Relaxed surfaces of MgOHBr (P3m1)

Miller indices refer to the conventional cell with roughly a = 3.5 Å, c = 5.5 Å. A slab's termination, or an adsorbate's site, needn't be the most stable one. Unless it was free, the lattice is the bulk crystal's, which may come from another functional.

A (10-10) slab (5 Br, 5 H, 5 Mg and 5 O atoms), relaxed in r2SCAN with the first 7 atoms held:
20
Lattice="3.4847 0 0 0 5.4401 0 0 0 28.4032" pbc="T T F"
O 1.742 0.803 12.19
H 1.742 1.773 12.19
Br 0 3.704 13.196
Mg 1.742 0.058 14.202
O 0 0.803 15.208
H 0 1.773 15.208
Br 1.742 3.704 16.213
Br 0 1.573 6.699
Mg 1.742 1.536 8.502
Br 1.742 4.362 9.552
O 0 1.623 9.827
H 0 2.528 10.16
Mg 0 0.194 11.188
Mg 0 0.086 17.192
H 1.742 1.882 17.908
O 1.742 0.918 18.015
Br 0 3.916 19.418
Mg 1.742 0.479 20.051
O 0 1.078 20.824
H 0 1.968 21.187

A (11-20) slab (7 Br, 7 H, 7 Mg and 7 O atoms), relaxed in r2SCAN:
28
Lattice="5.4401 0 0 0 6.0357 0 0 0 24.7741" pbc="T T F"
Br 4.609 4.827 6.401
H 1.725 0.88 7.117
O 0.976 1.198 7.623
Mg 0.286 2.979 7.568
Br 3.678 2.026 8.746
Mg 0.051 6.025 8.871
O 0.796 4.067 9.194
H 1.752 4.105 9.357
Br 3.545 5.067 10.534
O 0.617 1.014 10.739
Mg 5.303 2.988 10.707
H 1.586 1.034 10.751
Br 3.447 2.037 12.387
O 0.583 4.025 12.387
H 1.552 4.022 12.387
Mg 5.307 6.027 12.387
O 0.617 1.014 14.035
H 1.586 1.034 14.023
Mg 5.303 2.988 14.067
Br 3.545 5.067 14.24
H 1.752 4.105 15.417
O 0.796 4.067 15.58
Mg 0.051 6.025 15.903
Br 3.678 2.026 16.028
O 0.976 1.198 17.151
Mg 0.286 2.979 17.206
H 1.725 0.88 17.657
Br 4.609 4.827 18.373

A (01-11) slab (6 Br, 6 H, 6 Mg and 6 O atoms), relaxed in r2SCAN with the first 8 atoms held:
24
Lattice="3.4847 0 0 -1.7423 6.2211 0 0 0 28.0422" pbc="T T F"
Br 1.742 0.921 12.438
Mg 0 2.979 12.447
H 1.742 4.966 12.495
O 1.742 4.118 12.965
H 1.742 0.209 15.134
Br 0 2.385 15.077
Mg 1.742 4.442 15.086
O 0 5.582 15.604
Br 1.742 0.032 5.591
Mg 0 1.11 7.099
H 1.742 3.081 7.78
O 1.742 2.126 7.928
Br 1.742 5.849 9.251
Mg 1.742 1.708 9.95
H 0 3.671 9.962
O 0 2.807 10.397
H 0 1.591 17.726
Br 1.742 3.822 17.68
Mg 0 5.834 17.862
O 0 0.722 18.152
Mg 0 1.213 20.231
O 1.742 2.119 20.503
Br 0 5.351 20.54
H 1.742 3.079 20.577

A (01-12) slab (14 Br, 14 H, 14 Mg and 14 O atoms), relaxed in r2SCAN with the first 22 atoms held:
56
Lattice="6.9694 0 0 0 8.1255 0 0 0 28.4632" pbc="T T F"
H 1.742 6.418 11.961
H 5.227 6.418 11.961
Mg 0 4.522 12.562
Mg 3.485 4.522 12.562
O 1.742 5.768 12.682
O 5.227 5.768 12.682
Br 1.742 2.573 13.221
Br 5.227 2.573 13.221
H 0 0.534 13.982
H 3.485 0.534 13.982
Mg 1.742 6.764 14.582
Mg 5.227 6.764 14.582
O 0 8.01 14.702
O 3.485 8.01 14.702
Br 0 4.815 15.242
Br 3.485 4.815 15.242
H 1.742 2.775 16.002
H 5.227 2.775 16.002
Mg 0 0.88 16.603
Mg 3.485 0.88 16.603
O 1.742 2.126 16.723
O 5.227 2.126 16.723
Br 0.028 1.168 6.282
H 1.708 1.778 7.983
H 5.257 1.793 7.98
Mg 6.966 0.032 8.489
Br 5.201 6.204 8.525
Br 1.739 6.157 8.692
Mg 3.484 0.017 8.789
O 1.895 1.338 8.831
O 5.076 1.351 8.827
H 0.017 4.234 9.968
H 3.473 4.214 9.978
Mg 1.747 2.314 10.556
Mg 5.223 2.323 10.552
O 0 3.57 10.678
O 3.485 3.569 10.705
Br 6.963 0.255 11.185
Br 3.486 0.188 11.361
Br 1.742 7.135 17.246
Br 5.227 7.097 17.373
H 0.014 4.841 17.748
H 3.47 4.841 17.748
Mg 5.227 3.102 18.515
Mg 1.742 3.043 18.613
O 0.005 4.295 18.552
O 3.48 4.295 18.552
Br 3.522 1.335 19.468
Br 6.932 1.335 19.468
H 1.742 7.509 20.004
Mg 0.134 5.507 20.181
Mg 3.351 5.507 20.181
O 1.742 6.595 20.305
O 5.227 5.45 20.814
Br 1.742 3.837 21.449
H 5.227 5.302 21.765
